Relaxed surfaces of Ca6MnN5 (P63/mcm)

Miller indices refer to the conventional cell with roughly a = 6.2 Å, c = 12.3 Å. A slab's termination, or an adsorbate's site, needn't be the most stable one. Unless it was free, the lattice is the bulk crystal's, which may come from another functional.

A (10-12) slab (36 Ca, 6 Mn and 30 N atoms), relaxed in r2SCAN:
72
Lattice="6.1937 0 0 0 16.2897 0 0 0 25.8522" pbc="T T F"
Ca 4.87 2.128 7.576
Ca 4.417 10.273 7.576
Ca 3.635 5.761 7.859
Ca 5.652 13.906 7.859
N 5.272 8.12 8.036
N 4.016 16.264 8.036
N 3.177 3.479 8.294
N 6.111 11.624 8.294
Ca 1.995 1.343 8.492
Ca 1.099 9.488 8.492
Mn 0.006 6.882 8.847
Mn 3.087 15.027 8.847
N 1.788 6.903 8.992
N 1.305 15.048 8.992
Ca 1.243 4.303 9.387
Ca 1.85 12.448 9.387
N 0.041 2.249 9.49
N 3.053 10.394 9.49
N 5.287 5.907 10.02
Ca 3.75 8.124 9.965
N 4 14.052 10.02
Ca 5.537 16.269 9.965
Ca 4.369 3.633 10.291
Ca 4.918 11.778 10.291
Ca 1.23 6.718 11.525
Ca 1.864 14.863 11.525
N 2.209 4.385 11.776
N 0.885 12.53 11.776
Ca 0.647 2.177 11.869
Ca 2.447 10.322 11.869
N 3.098 8.064 12.274
N 6.19 16.209 12.274
Ca 4.317 6.004 12.386
Ca 4.97 14.149 12.387
Mn 3.101 3.386 12.926
N 4.878 3.386 12.926
N 4.409 11.531 12.926
Mn 6.186 11.531 12.926
Ca 4.317 0.768 13.466
Ca 4.97 8.913 13.466
N 6.19 6.853 13.578
N 3.098 14.998 13.578
Ca 0.647 4.595 13.983
Ca 2.447 12.74 13.983
N 2.209 2.387 14.076
N 0.885 10.532 14.076
Ca 1.23 0.055 14.327
Ca 1.864 8.199 14.327
Ca 4.369 3.14 15.561
Ca 4.918 11.284 15.561
N 5.287 0.865 15.833
N 4 9.01 15.832
Ca 5.537 6.793 15.887
Ca 3.75 14.938 15.887
N 0.041 4.523 16.362
N 3.053 12.668 16.362
Ca 1.243 2.469 16.465
Ca 1.85 10.614 16.465
N 1.305 8.014 16.86
N 1.788 16.159 16.86
Mn 3.087 8.035 17.005
Mn 0.006 16.18 17.006
Ca 1.995 5.429 17.36
Ca 1.099 13.574 17.36
N 3.177 3.293 17.559
N 6.111 11.438 17.558
N 4.016 6.798 17.816
N 5.272 14.942 17.816
Ca 3.635 1.011 17.993
Ca 5.652 9.156 17.993
Ca 4.87 4.645 18.276
Ca 4.417 12.789 18.276

A (10-13) slab (48 Ca, 8 Mn and 40 N atoms, net moment 1.9 μB), relaxed in r2SCAN with the first 43 atoms held:
96
Lattice="6.1937 0 0 3.0969 20.229 0 0 0 29.6354" pbc="T T F"
Ca 5.55 4.045 11.792
N 3.982 6.238 12.142
Ca 7.42 13.715 12.13
Ca 4.967 8.57 12.386
N 8.406 16.047 12.374
Ca 6.838 18.24 12.724
N 3.097 0.317 12.8
Ca 1.87 2.355 13.079
N 1.327 5.019 13.07
Mn 3.097 5.019 13.07
Ca 1.87 7.682 13.062
N 3.097 9.72 13.341
Ca 3.741 12.026 13.417
Ca 4.967 1.468 13.755
N 5.309 14.219 13.767
N 3.982 3.799 13.999
Ca 4.323 16.551 14.011
Ca 5.55 5.992 14.349
N 6.194 8.298 14.425
Ca 7.42 10.336 14.704
Mn 6.194 13 14.696
N 7.964 13 14.696
Ca 7.42 15.663 14.687
N 6.194 17.701 14.967
Ca 5.55 20.007 15.042
N 0.885 1.971 15.392
Ca 4.323 9.449 15.38
Ca 1.87 4.303 15.636
N 5.309 11.78 15.625
Ca 3.741 13.974 15.974
N 3.097 16.279 16.05
N 4.424 0.752 16.321
Mn 6.194 0.752 16.321
Ca 4.967 3.415 16.312
Ca 8.064 18.317 16.33
N 6.194 5.453 16.592
Ca 6.838 7.759 16.668
N 2.212 9.952 17.017
Ca 4.967 17.43 17.006
N 3.982 19.761 17.25
Ca 7.42 12.284 17.261
Ca 2.453 1.726 17.599
N 3.097 4.031 17.675
Ca 1.112 5.529 7.522
Ca 4.213 4.225 8.166
N 3.021 6.184 8.549
Ca 2.671 8.529 8.513
N 7.176 10.611 9.194
Ca 7.98 12.846 9.18
N 6.166 4.688 9.428
Ca 0.831 2.495 9.488
Mn 6.226 9.259 9.759
Ca 4.925 6.708 9.898
N 4.444 9.303 9.933
Ca 5.096 11.883 9.925
N 6.265 13.991 10.154
Ca 6.734 16.352 10.185
Ca 1.853 5.841 10.541
Ca 4.355 0.532 10.751
N 7.08 8.098 10.788
N 8.375 18.586 10.862
Ca 2.455 10.259 11.123
N 3.138 12.562 11.1
Ca 4.327 14.614 11.405
Mn 3.11 17.221 11.406
N 4.9 17.221 11.536
Ca 4.255 19.807 11.512
N 6.222 1.765 11.596
N 4.846 8.834 17.853
Ca 4.324 11.418 17.943
Mn 3.113 8.766 17.98
Ca 4.347 6.045 18.095
N 3.119 13.41 18.295
Ca 2.436 15.744 18.265
N 2.207 7.517 18.557
N 7.074 17.858 18.612
Ca 1.246 5.199 18.722
Ca 8.009 20.14 18.864
Ca 6.707 9.683 19.204
N 6.257 11.958 19.239
Ca 5.062 14.116 19.479
N 4.41 16.661 19.463
Mn 6.189 16.687 19.602
Ca 4.928 19.284 19.555
N 3.053 1.034 19.892
Ca 3.675 3.406 20.022
N 5.353 5.169 20.06
Ca 7.955 13.167 20.211
N 7.13 15.337 20.193
N 1.545 3.961 20.843
N 9.194 19.775 20.843
Ca 8.771 17.515 20.854
Ca 1.111 1.631 21.141
Mn 6.155 4.294 21.235
N 5.347 2.818 21.646
Ca 4.401 0.733 21.797

A (20-23) slab (60 Ca, 10 Mn and 50 N atoms), relaxed in r2SCAN with the first 53 atoms held:
120
Lattice="6.1937 0 0 3.0969 29.3261 0 0 0 28.2177" pbc="T T F"
N 3.982 25.16 11.739
Ca 5.55 8.523 11.818
Ca 1.87 12.376 11.806
N 3.097 21.477 11.766
Ca 4.323 4.921 11.994
Ca 4.967 22.88 12.284
N 5.309 2.641 12.539
N 6.194 6.324 12.513
Ca 7.42 15.425 12.473
Ca 3.741 19.278 12.461
N 1.327 9.867 12.7
Mn 3.097 9.867 12.7
Ca 3.741 0.456 12.939
Ca 1.226 4.309 12.927
N 6.194 13.41 12.887
N 5.309 17.093 12.86
Ca 8.064 26.18 13.115
Ca 4.323 14.813 13.405
Ca 1.87 7.358 13.594
Ca 5.55 11.21 13.582
N 6.194 27.583 13.634
N 7.079 23.899 13.66
N 1.77 1.8 13.821
Mn 6.194 1.8 13.821
N 3.097 5.343 14.008
N 3.982 9.026 13.981
Ca 4.967 25.567 14.048
Ca 2.453 21.715 14.06
Ca 7.42 18.112 14.236
Ca 4.967 6.746 14.526
Ca 3.741 3.143 14.703
Ca 4.323 28.617 14.715
N 2.212 15.832 14.782
N 3.097 19.515 14.755
N 4.424 23.058 14.942
Mn 6.194 23.058 14.942
N 5.309 0.958 15.102
N 3.097 26.601 15.129
Ca 6.838 13.647 15.181
Ca 4.323 17.5 15.169
Ca 1.87 10.045 15.357
Ca 7.42 28.004 15.647
Ca 4.967 20.549 15.836
Ca 8.646 24.402 15.824
N 0.885 7.765 15.903
N 6.194 11.448 15.876
Mn 3.097 14.991 16.063
N 4.867 14.991 16.063
N 6.194 18.534 16.25
N 7.079 22.217 16.223
Ca 2.453 5.58 16.302
Ca 4.967 9.433 16.29
Ca 1.226 1.978 16.479
Ca 1.397 7.671 7.553
N 2.096 5.531 8.265
N 3.115 8.828 8.291
Ca 0.506 3.392 8.412
Ca 4.297 6.927 8.565
Ca 4.893 29.111 8.699
Ca 4.841 10.034 8.95
N 6.29 1.207 9.217
Mn 3.077 4.551 9.323
N 6.19 8.186 9.44
N 4.037 27.04 9.439
N 4.874 4.633 9.451
Ca 5.675 24.701 9.588
Ca 8.199 28.457 9.703
Ca 4.435 21.071 9.816
Ca 1.903 9.493 10.052
Ca 4.382 2.179 10.226
Ca 0.679 5.988 10.25
N 6.147 22.491 10.327
Mn 3.095 25.942 10.421
N 3.153 0.175 10.586
N 5.277 19.014 10.574
N 7.506 25.988 10.553
N 2.199 3.874 10.691
Ca 3.617 16.633 10.722
Ca 7.315 20.42 10.841
Ca 4.859 13.045 10.918
Ca 1.288 1.657 11.173
Ca 8.073 23.486 11.332
N 3.943 10.722 11.374
Ca 5.547 27.32 11.355
N 3.135 14.424 11.462
Mn 6.202 17.903 11.558
N 7.986 17.928 11.678
Ca 4.218 12.505 16.822
Ca 8.109 19.963 16.78
Ca 6.794 16.225 16.853
N 5.271 29.069 17.035
N 3.128 3.413 17.077
N 4.403 6.937 17.084
N 2.146 13.912 17.06
Mn 6.186 6.972 17.216
N 3.048 10.433 17.309
Ca 4.32 1.389 17.445
Ca 3.741 26.873 17.397
Ca 4.882 23.153 17.634
Ca 1.331 11.848 17.827
Ca 5.079 4.451 17.959
Ca 2.572 8.221 18.045
N 3.921 20.912 17.976
N 0.923 5.867 18.199
N 3.044 24.701 18.177
N 7.961 28.207 18.201
Mn 6.177 28.266 18.332
N 6.251 2.375 18.441
Ca 7.973 22.722 18.475
Ca 5.565 19.173 18.642
Ca 1.765 3.797 18.966
Ca 7.278 25.763 19.048
Ca 0.518 0.163 19.17
N 7.534 20.42 19.322
N 5.236 27.182 19.326
Mn 3.103 20.401 19.482
N 6.101 23.701 19.579
Ca 4.382 25.118 20.057
N 4.201 19.927 20.581
Ca 5.873 21.629 20.604

A (11-23) slab (60 Ca, 10 Mn and 50 N atoms, net moment 0.2 μB), relaxed in r2SCAN with the first 65 atoms held:
120
Lattice="10.7278 0 0 5.3639 15.3813 0 0 0 29.5478" pbc="T T F"
Ca 5.364 13.882 11.846
N 1.533 4.121 11.917
N 9.195 4.121 11.917
Ca 7.488 9.801 11.909
Ca 13.968 9.801 11.909
N 8.94 7.899 12.006
N 12.516 7.899 12.006
Ca 3.24 5.997 12.103
Ca 7.488 5.997 12.103
N 9.195 11.677 12.094
N 12.261 11.677 12.094
Ca 5.364 1.916 12.165
Ca 10.728 9.45 12.373
N 5.364 11.411 12.446
Ca 2.124 1.564 12.629
Ca 8.604 1.564 12.629
Mn 10.728 3.586 12.623
N 7.152 14.654 13.24
N 14.304 14.654 13.24
Mn 5.364 10.341 13.857
Ca 7.488 12.363 13.85
Ca 13.968 12.363 13.85
N 10.728 2.517 14.033
Ca 5.364 4.478 14.107
Ca 10.728 12.011 14.314
N 3.831 2.25 14.386
N 6.897 2.25 14.386
Ca 8.604 7.931 14.377
Ca 12.852 7.931 14.377
N 3.576 6.028 14.474
N 7.152 6.028 14.474
Ca 10.728 0.046 14.634
Ca 2.124 4.126 14.571
Ca 8.604 4.126 14.571
N 3.831 9.807 14.562
N 6.897 9.807 14.562
Ca 5.364 7.579 14.841
N 10.728 9.54 14.914
Mn 5.364 1.716 15.091
Ca 8.604 15.075 15.098
Ca 12.852 15.075 15.098
N 8.94 12.784 15.708
N 12.516 12.784 15.708
Mn 10.728 8.471 16.325
Ca 8.604 10.492 16.318
Ca 12.852 10.492 16.318
N 5.364 0.646 16.502
Ca 10.728 2.607 16.575
Ca 3.24 6.06 16.845
Ca 7.488 6.06 16.845
Ca 5.364 10.141 16.782
N 1.533 0.38 16.854
N 9.195 0.38 16.854
N 1.788 4.158 16.942
N 8.94 4.158 16.942
Ca 3.24 2.256 17.039
Ca 7.488 2.256 17.039
N 9.195 7.936 17.03
N 12.261 7.936 17.03
Ca 10.728 13.556 17.102
Ca 10.728 5.709 17.309
N 5.364 7.669 17.382
Ca 7.488 13.205 17.566
Ca 13.968 13.205 17.566
Mn 5.364 15.226 17.559
N 5.364 15.135 7.905
Ca 1.994 0.493 8.889
Ca 8.734 0.493 8.889
Mn 5.364 13.904 8.948
Ca 5.364 8.299 9.069
Ca 5.364 0.343 9.409
Ca 8.488 11.678 9.36
Ca 12.968 11.678 9.36
Ca 8.557 7.933 9.621
Ca 12.899 7.933 9.621
N 3.56 9.776 9.608
N 7.167 9.776 9.608
N 3.875 6.179 9.732
N 6.852 6.179 9.732
N 6.88 13.495 9.77
N 14.575 13.495 9.77
Ca 5.364 11.263 9.96
Ca 3.154 3.549 10.18
Ca 7.574 3.549 10.18
Mn 5.364 5.533 10.166
N 10.728 13.448 10.162
N 3.503 1.184 10.619
N 7.225 1.184 10.619
Mn 10.728 12.177 11.357
Ca 8.608 14.192 11.412
Ca 12.847 14.192 11.412
N 5.364 4.292 11.467
Ca 10.728 6.266 11.746
N 7.111 10.968 18.229
N 14.345 10.968 18.229
Mn 5.364 6.504 18.744
N 5.364 14.095 18.894
Ca 5.364 0.761 19.019
Ca 3.206 8.571 19.031
Ca 7.522 8.571 19.031
N 3.9 5.822 19.189
N 6.827 5.822 19.189
N 9.249 13.967 19.206
N 12.206 13.967 19.206
N 3.547 2.269 19.342
N 7.181 2.269 19.342
Ca 2.198 4.137 19.334
Ca 8.53 4.137 19.334
Ca 10.728 8.334 19.292
Ca 2.23 0.345 19.54
Ca 8.498 0.345 19.54
Ca 5.364 11.771 19.475
Ca 5.364 3.755 19.86
Ca 8.731 11.416 19.956
Ca 12.725 11.416 19.956
Mn 10.728 13.454 20.033
N 9.098 9.314 20.492
N 12.357 9.314 20.492
N 10.728 12.228 21.118
Ca 10.728 9.819 21.949

A (10-11) slab (36 Ca, 6 Mn and 30 N atoms), relaxed in r2SCAN with the first 37 atoms held:
72
Lattice="6.1937 0 0 3.0969 13.3806 0 0 0 31.0333" pbc="T T F"
N 6.194 2.748 11.781
Ca 6.838 7.745 12.016
N 3.982 12.502 12.424
Ca 4.967 0.831 12.527
Ca 4.323 3.949 12.673
N 2.212 5.658 12.776
Ca 5.55 10.415 13.184
N 3.097 2.031 13.419
Ca 1.226 3.501 13.695
Mn 3.097 11.888 13.828
N 7.521 11.888 13.828
Ca 4.323 6.893 13.962
N 6.194 8.363 14.238
Ca 5.55 13.36 14.473
N 5.309 4.737 14.881
Ca 7.42 6.446 14.984
Ca 8.064 9.564 15.13
N 3.982 11.273 15.233
Ca 3.741 2.65 15.641
N 3.097 7.647 15.876
Ca 4.967 9.117 16.152
N 1.77 4.122 16.285
Mn 6.194 4.122 16.285
Ca 8.064 12.509 16.419
N 3.097 0.598 16.695
Ca 3.741 5.595 16.93
N 7.079 10.352 17.338
Ca 4.967 12.061 17.441
Ca 1.226 1.798 17.587
N 5.309 3.508 17.69
Ca 2.453 8.265 18.098
N 3.097 13.262 18.333
Ca 4.323 1.351 18.609
N 4.424 9.737 18.742
Mn 6.194 9.737 18.742
Ca 1.226 4.743 18.876
N 3.097 6.213 19.152
N 4.206 0.663 7.745
Ca 8.983 12.371 7.993
Mn 3.107 0.381 8.906
N 1.344 0.395 9.066
Ca 7.493 9.021 9.112
N 3.012 10.498 9.351
Ca 5.565 1.734 9.532
N 2.163 7.11 10.196
Ca 4.192 8.568 10.204
Ca 4.883 11.649 10.287
N 3.92 0.126 10.479
Ca 6.807 4.928 10.81
N 6.15 9.745 10.897
Ca 7.986 11.355 11.182
Mn 3.125 6.24 11.368
Ca 1.916 1.258 11.495
N 4.907 6.282 11.47
Ca 8.631 11.237 19.419
N 2.183 2.609 19.72
Ca 4.34 4.297 19.869
Ca 5.036 7.344 20.008
N 7.042 9.104 20.188
Ca 0.67 0.586 20.513
N 6.251 5.457 20.723
Ca 1.807 6.895 21.035
N 4.853 2.046 21.063
Mn 3.054 2.143 21.177
Ca 4.979 10.515 21.29
N 3.075 11.931 21.679
Ca 6.668 3.445 21.891
Ca 7.374 13.316 22.327
N 2.07 1.369 22.392
Ca 7.917 10.187 22.473
N 6.192 11.484 22.908
Ca 4.477 12.75 23.447
